Relaxed point defects in KInTe2 (I4/mcm)

Each is one defect in a periodic cell, named by the atoms that it adds and removes. Nearby atoms may have rearranged, and its site needn't be the most stable one. Unless it was free, the lattice is the bulk crystal's, which may come from another functional.

One K vacancy (In32K31Te64, charge -1), relaxed in r2SCAN:
127
Lattice="-17.4627 0 0 0 -17.4627 0 -8.7313 -8.7313 14.7766" pbc="T T T"
Te -14.568 -15.898 0.002
Te -1.563 -14.565 0.008
Te -15.954 -11.569 0
Te -7.214 -11.576 -0.001
Te -10.249 -5.89 0.003
Te -1.507 -5.891 0
Te -15.895 -2.896 0.007
Te -7.217 -2.859 -0.001
Te -2.893 -1.563 0.01
Te -11.566 -1.509 -0.001
In -13.116 -17.459 1.842
In -4.349 -17.46 1.846
K -13.083 -13.083 1.848
K -4.371 -13.082 1.849
K -17.454 -8.725 1.844
In -13.091 -8.732 1.844
K -8.723 -8.726 1.848
In -4.37 -8.729 1.84
K -13.081 -4.371 1.846
K -4.369 -4.369 1.846
In -17.455 -4.347 1.849
K -8.725 -17.458 1.851
In -17.463 -13.115 1.85
In -8.729 -13.095 1.851
In -8.728 -4.371 1.852
Te -14.565 -19.025 3.682
Te -5.896 -18.974 3.693
Te -11.567 -15.951 3.691
Te -2.897 -15.896 3.687
Te -15.897 -14.565 3.688
Te -7.217 -14.607 3.706
Te -18.977 -11.566 3.694
Te -10.253 -11.575 3.696
Te -5.889 -10.25 3.691
Te -14.607 -10.248 3.695
Te -11.574 -7.214 3.698
Te -2.855 -7.217 3.695
Te -15.948 -5.895 3.7
Te -7.209 -5.889 3.702
Te -19.021 -2.896 3.687
Te -10.245 -2.856 3.699
K -17.462 -17.461 5.067
In -13.076 -17.501 5.522
K -8.737 -17.468 5.541
In -4.383 -17.427 5.524
In -17.426 -13.075 5.526
K -13.104 -13.108 5.541
K -4.372 -13.1 5.542
K -17.469 -8.736 5.541
In -13.092 -8.735 5.548
In -4.372 -8.732 5.544
In -17.499 -4.383 5.529
K -13.108 -4.377 5.541
K -4.374 -4.369 5.541
In -8.736 -13.091 5.552
K -8.736 -8.738 5.591
In -8.733 -4.374 5.552
Te -20.312 -18.967 7.35
Te -14.605 -15.95 7.344
Te -15.953 -20.319 7.351
Te -7.21 -20.32 7.394
Te -11.564 -18.992 7.405
Te -5.893 -15.928 7.401
Te -18.97 -14.597 7.354
Te -10.255 -14.605 7.398
Te -15.931 -11.564 7.404
Te -7.222 -11.574 7.403
Te -20.315 -10.255 7.388
Te -11.574 -10.245 7.404
Te -14.607 -7.206 7.392
Te -5.89 -7.219 7.399
Te -18.993 -5.896 7.406
Te -10.24 -5.891 7.408
K -17.461 -17.46 9.087
K -21.815 -21.826 9.234
In -17.45 -21.825 9.22
K -13.085 -21.817 9.235
In -21.822 -17.472 9.215
K -8.726 -17.458 9.237
In -13.103 -17.45 9.214
K -21.822 -13.09 9.236
In -17.467 -13.097 9.223
K -13.096 -13.083 9.236
In -21.83 -8.738 9.246
K -17.456 -8.725 9.237
In -8.718 -21.834 9.256
In -8.739 -13.09 9.256
In -13.092 -8.72 9.251
K -8.724 -8.727 9.376
Te -15.94 -23.342 11.08
Te -7.214 -23.335 11.122
Te -18.976 -20.307 11.066
Te -10.263 -20.298 11.065
Te -23.335 -18.99 11.075
Te -14.625 -18.972 11.061
Te -20.301 -15.955 11.066
Te -11.587 -15.939 11.075
Te -15.949 -14.62 11.071
Te -7.198 -14.627 11.069
Te -18.984 -11.583 11.08
Te -10.235 -11.575 11.117
Te -14.625 -10.262 11.067
Te -23.335 -10.24 11.113
Te -20.295 -7.202 11.065
Te -11.586 -7.223 11.121
K -21.837 -21.837 12.927
In -17.466 -21.824 12.923
K -13.108 -21.839 12.928
In -8.768 -21.81 12.944
In -21.819 -17.468 12.92
K -17.465 -17.466 12.878
In -13.105 -17.464 12.916
K -8.737 -17.467 12.927
K -21.83 -13.104 12.927
In -17.465 -13.104 12.926
K -13.098 -13.104 12.929
In -8.695 -13.109 12.943
In -13.112 -8.769 12.945
In -21.811 -8.696 12.941
K -17.471 -8.738 12.927
K -8.732 -8.734 13.392
Te -14.63 -24.685 14.774
Te -18.978 -23.338 14.775
Te -20.304 -18.987 14.775
Te -11.588 -18.978 14.768
Te -23.334 -15.949 14.768
Te -14.623 -15.943 14.766
